Relaxed structures from a DFT study of SiH3 adsorbed on amorphous HfO2 with 6.7 OH per nm²

They can include metastable forms and reference structures, such as a clean host or a free molecule. Learned potentials proposed many of the starting structures, and made any amorphous part.

A slab (H17Hf28O63Si, net moment 1 μB), relaxed in r2SCAN+rVV10 with the first 49 atoms held:
109
Lattice="11.0452 0 0 -0.3012 10.8186 0 0 0 30" pbc="T T F"
H 3.936 6.808 5
O 4.146 7.473 5.655
H 0.503 1.544 6.021
H 2.618 3.776 6.006
O 1.034 0.885 6.479
O 1.971 3.436 6.627
H 6.892 8.544 6.691
O 1.544 9.102 6.869
O 9.528 8.735 7.066
Hf 3.057 7.979 7.209
H 4.377 10.627 7.22
O 2.018 6.307 7.3
O 4.565 9.685 7.311
O 6.901 8.257 7.61
Hf -0.088 9.996 7.559
O 10.165 4.413 7.75
Hf 2.333 1.742 7.914
O 4.261 1.958 7.916
Hf 1.026 4.792 7.981
H 6.879 6.044 7.958
O 9.872 0.572 8.287
O 6.962 5.309 8.578
O 7.571 2.533 8.751
Hf 8.725 8.243 8.782
O 1.72 0.124 8.932
Hf 5.617 9.168 9.042
O 1.548 3.061 9.13
Hf 8.717 4.309 9.109
O 3.958 7.954 9.117
Hf 5.618 2.347 9.356
O 9.403 6.454 9.389
O 10.53 9.066 9.431
O 5.564 0.263 9.567
Hf 8.797 1.012 9.78
O 7.66 9.826 9.836
O 0.983 5.385 9.872
O 5.046 4.194 9.951
O 6.887 7.56 9.973
O 9.74 2.813 10.215
Hf 6.206 5.764 10.69
O 1.466 8.172 10.661
Hf 0.733 10.249 10.7
Hf -0.152 6.857 10.828
Hf 0.517 3.438 10.92
O 7.726 4.499 10.956
O 4.279 2.079 11.061
O 6.846 1.814 11.203
Hf 3.387 7.977 11.179
O 5.192 9.052 11.168
O 9.96 0.146 11.266
O 0.966 1.466 11.342
O 4.249 6.12 11.319
O 2.804 10.236 11.54
Hf 5.171 0.324 11.615
O 10.324 5.048 11.622
O 9.359 8.096 11.743
Hf 7.332 8.701 11.735
Hf 4.019 4.042 11.759
O 2.1 3.756 12.148
O 6.726 6.87 12.473
O 6.682 10.47 12.496
Hf 7.497 3.123 12.611
O 5.759 4.164 12.647
O 0.473 9.885 12.753
O 0.307 6.969 12.945
Hf 10.794 1.06 12.992
O 8.868 1.708 13.229
O -0.077 3.151 13.258
O 3.083 8.322 13.324
O 4.464 0.295 13.512
Hf 10.234 5.17 13.598
Hf 10.054 8.58 13.659
Hf 2.338 10.217 13.679
O 8.291 4.686 13.807
O 7.923 8.758 13.811
O 3.299 5.038 13.89
H 5.822 4.788 13.96
Hf 2.111 6.69 14.039
Hf 7.923 0.131 14.141
O 1.566 1.234 14.094
O 6.632 1.87 14.178
Hf 1.88 3.316 14.177
Hf 7.393 6.662 14.376
O 9.63 10.506 14.398
O 3.889 2.79 14.521
O 9.423 6.845 14.625
O 0.825 5.08 14.731
O 5.914 5.249 14.873
O 0.907 8.643 14.995
Hf 5.013 1.3 15.184
O 6.279 10.618 15.715
O 3.159 10.671 15.701
Hf 4.222 4.599 15.828
O 3.211 6.501 15.859
O 6.604 7.657 15.928
H 6.203 9.672 15.964
O 2.316 3.675 16.278
H 2.815 0.05 16.39
H 6.038 7.165 16.539
H 1.667 4.292 16.633
Si 0.568 8.887 16.591
O 5.136 2.766 16.715
H 3.285 7.012 16.668
H 10.203 8.514 16.864
H 0.738 10.319 16.964
H 5.764 2.848 17.434
H 1.463 8.079 17.459
O 4.813 5.455 17.554
H 5.245 5.054 18.308

A slab (H17Hf28O63Si, net moment 1 μB), relaxed in r2SCAN+rVV10 with the first 49 atoms held:
109
Lattice="11.0452 0 0 -0.3012 10.8186 0 0 0 30" pbc="T T F"
H 3.936 6.808 5
O 4.146 7.473 5.655
H 0.503 1.544 6.021
H 2.618 3.776 6.006
O 1.034 0.885 6.479
O 1.971 3.436 6.627
H 6.892 8.544 6.691
O 1.544 9.102 6.869
O 9.528 8.735 7.066
Hf 3.057 7.979 7.209
H 4.377 10.627 7.22
O 2.018 6.307 7.3
O 4.565 9.685 7.311
O 6.901 8.257 7.61
Hf -0.088 9.996 7.559
O 10.165 4.413 7.75
Hf 2.333 1.742 7.914
O 4.261 1.958 7.916
Hf 1.026 4.792 7.981
H 6.879 6.044 7.958
O 9.872 0.572 8.287
O 6.962 5.309 8.578
O 7.571 2.533 8.751
Hf 8.725 8.243 8.782
O 1.72 0.124 8.932
Hf 5.617 9.168 9.042
O 1.548 3.061 9.13
Hf 8.717 4.309 9.109
O 3.958 7.954 9.117
Hf 5.618 2.347 9.356
O 9.403 6.454 9.389
O 10.53 9.066 9.431
O 5.564 0.263 9.567
Hf 8.797 1.012 9.78
O 7.66 9.826 9.836
O 0.983 5.385 9.872
O 5.046 4.194 9.951
O 6.887 7.56 9.973
O 9.74 2.813 10.215
Hf 6.206 5.764 10.69
O 1.466 8.172 10.661
Hf 0.733 10.249 10.7
Hf -0.152 6.857 10.828
Hf 0.517 3.438 10.92
O 7.726 4.499 10.956
O 4.279 2.079 11.061
O 6.846 1.814 11.203
Hf 3.387 7.977 11.179
O 5.192 9.052 11.168
O 9.959 0.146 11.266
O 0.966 1.466 11.342
O 4.249 6.12 11.32
O 2.804 10.236 11.54
Hf 5.171 0.324 11.616
O 10.324 5.048 11.622
O 9.358 8.097 11.743
Hf 7.332 8.701 11.735
Hf 4.019 4.042 11.76
O 2.1 3.756 12.148
O 6.726 6.87 12.474
O 6.682 10.47 12.496
Hf 7.496 3.124 12.611
O 5.759 4.163 12.648
O 0.473 9.885 12.753
O 0.307 6.969 12.945
Hf 10.794 1.06 12.992
O 8.868 1.709 13.229
O -0.078 3.151 13.258
O 3.083 8.321 13.322
O 4.463 0.295 13.512
Hf 10.234 5.17 13.598
Hf 10.054 8.58 13.659
Hf 2.337 10.216 13.68
O 8.291 4.687 13.807
O 7.923 8.757 13.811
O 3.299 5.037 13.89
H 5.822 4.789 13.962
Hf 2.111 6.69 14.039
Hf 7.923 0.131 14.141
O 1.565 1.233 14.094
O 6.631 1.87 14.177
Hf 1.88 3.316 14.177
Hf 7.393 6.663 14.376
O 9.63 10.507 14.398
O 3.888 2.789 14.522
O 9.423 6.845 14.625
O 0.825 5.08 14.731
O 5.914 5.249 14.875
O 0.909 8.645 14.994
Hf 5.013 1.3 15.184
O 6.28 10.618 15.717
O 3.16 10.669 15.702
Hf 4.222 4.598 15.828
O 3.215 6.503 15.855
O 6.604 7.658 15.928
H 6.206 9.673 15.965
O 2.316 3.674 16.278
H 2.818 0.042 16.393
H 6.039 7.168 16.541
H 1.667 4.29 16.636
Si 0.564 8.883 16.59
O 5.141 2.768 16.713
H 3.287 7.011 16.667
H 10.193 8.522 16.852
H 0.745 10.311 16.971
H 5.777 2.852 17.425
H 1.446 8.062 17.458
O 4.8 5.451 17.559
H 5.218 5.043 18.317
